Relaxed structures from a DFT study of the reaction SiH* → H* + Si* on Rh(211) precovered with 20.6 Si per nm²

They can include metastable forms and reference structures, such as a clean host or a free molecule. Learned potentials proposed many of the starting structures, and made any amorphous part.

A slab (Rh72Si22), relaxed in rev-vdW-DF2 with the first 36 atoms held:
94
Lattice="10.4379 0 0 -2.0876 10.227 0 0 0 27.5" pbc="T T F"
Rh 9.394 0.852 6
Rh 7.307 2.557 6
Rh 5.219 4.261 6
Rh 3.131 5.966 6
Rh 1.044 7.67 6
Rh -1.044 9.375 6
Rh 3.479 0 6.778
Rh 1.392 1.704 6.778
Rh -0.696 3.409 6.778
Rh 7.654 5.114 6.778
Rh 5.567 6.818 6.778
Rh 3.479 8.523 6.778
Rh 5.915 0.852 7.556
Rh 3.827 2.557 7.556
Rh 1.74 4.261 7.556
Rh -0.348 5.966 7.556
Rh 8.002 7.67 7.556
Rh 5.915 9.375 7.556
Rh 0 0 8.334
Rh 8.35 1.704 8.334
Rh 6.263 3.409 8.334
Rh 4.175 5.114 8.334
Rh 2.088 6.818 8.334
Rh 0 8.523 8.334
Rh 2.436 0.852 9.112
Rh 0.348 2.557 9.112
Rh 8.698 4.261 9.112
Rh 6.611 5.966 9.112
Rh 4.523 7.67 9.112
Rh 2.436 9.375 9.112
Rh 6.959 0 9.89
Rh 4.871 1.704 9.89
Rh 2.783 3.409 9.89
Rh 0.696 5.114 9.89
Rh -1.392 6.818 9.89
Rh 6.959 8.523 9.89
Rh 9.412 0.832 10.593
Rh 7.309 2.533 10.593
Rh 5.206 4.245 10.586
Rh 3.107 5.964 10.593
Rh 1.021 7.684 10.593
Rh -1.056 9.36 10.582
Rh 3.5 0.017 11.442
Rh 1.404 1.728 11.442
Rh 7.659 5.085 11.438
Rh 5.539 6.816 11.438
Rh -0.69 3.409 11.465
Rh 3.479 8.528 11.465
Rh 3.83 2.56 12.218
Rh -0.377 5.95 12.218
Rh 7.922 7.572 12.164
Rh 5.906 9.343 12.218
Rh 5.905 0.819 12.281
Rh 1.709 4.245 12.28
Rh 8.416 1.678 12.903
Rh 6.297 3.442 12.894
Rh 4.2 5.154 12.893
Rh 2.048 6.877 12.904
Rh -0.016 8.583 12.927
Rh -2.025 10.223 12.927
Rh 2.517 0.951 13.794
Rh 8.663 4.18 14.033
Rh 4.45 7.62 14.033
Rh 0.328 2.414 14.131
Rh 2.3 9.326 14.134
Si 8.425 8.188 14.268
Rh 6.52 5.856 14.503
Rh 7.081 0.008 14.683
Rh 0.68 5.235 14.684
Si 7.249 2.376 14.759
Si 5.046 4.05 14.75
Si 2.965 5.872 14.76
Si 9.393 0.405 14.855
Si 0.606 7.579 14.855
Rh 4.966 1.749 15.094
Rh 2.806 3.51 15.096
Rh 9.004 6.639 15.906
Rh 6.792 8.446 15.907
Si 2.721 1.193 16.156
Si -0.466 3.893 16.255
Si 7.649 4.537 16.262
Si 5.002 6.696 16.262
Si 3.911 8.845 16.256
Si 0.439 1.735 16.442
Si 1.615 9.293 16.448
Si 6.336 2.624 17.077
Si 3.391 5.027 17.078
Si 7.236 0.435 17.18
Si 1.066 5.468 17.181
Si 9.552 0.053 17.431
Si 4.008 2.777 17.4
Si 0.228 7.66 17.433
Si 6.994 6.437 17.648
Si 8.435 8.201 17.928
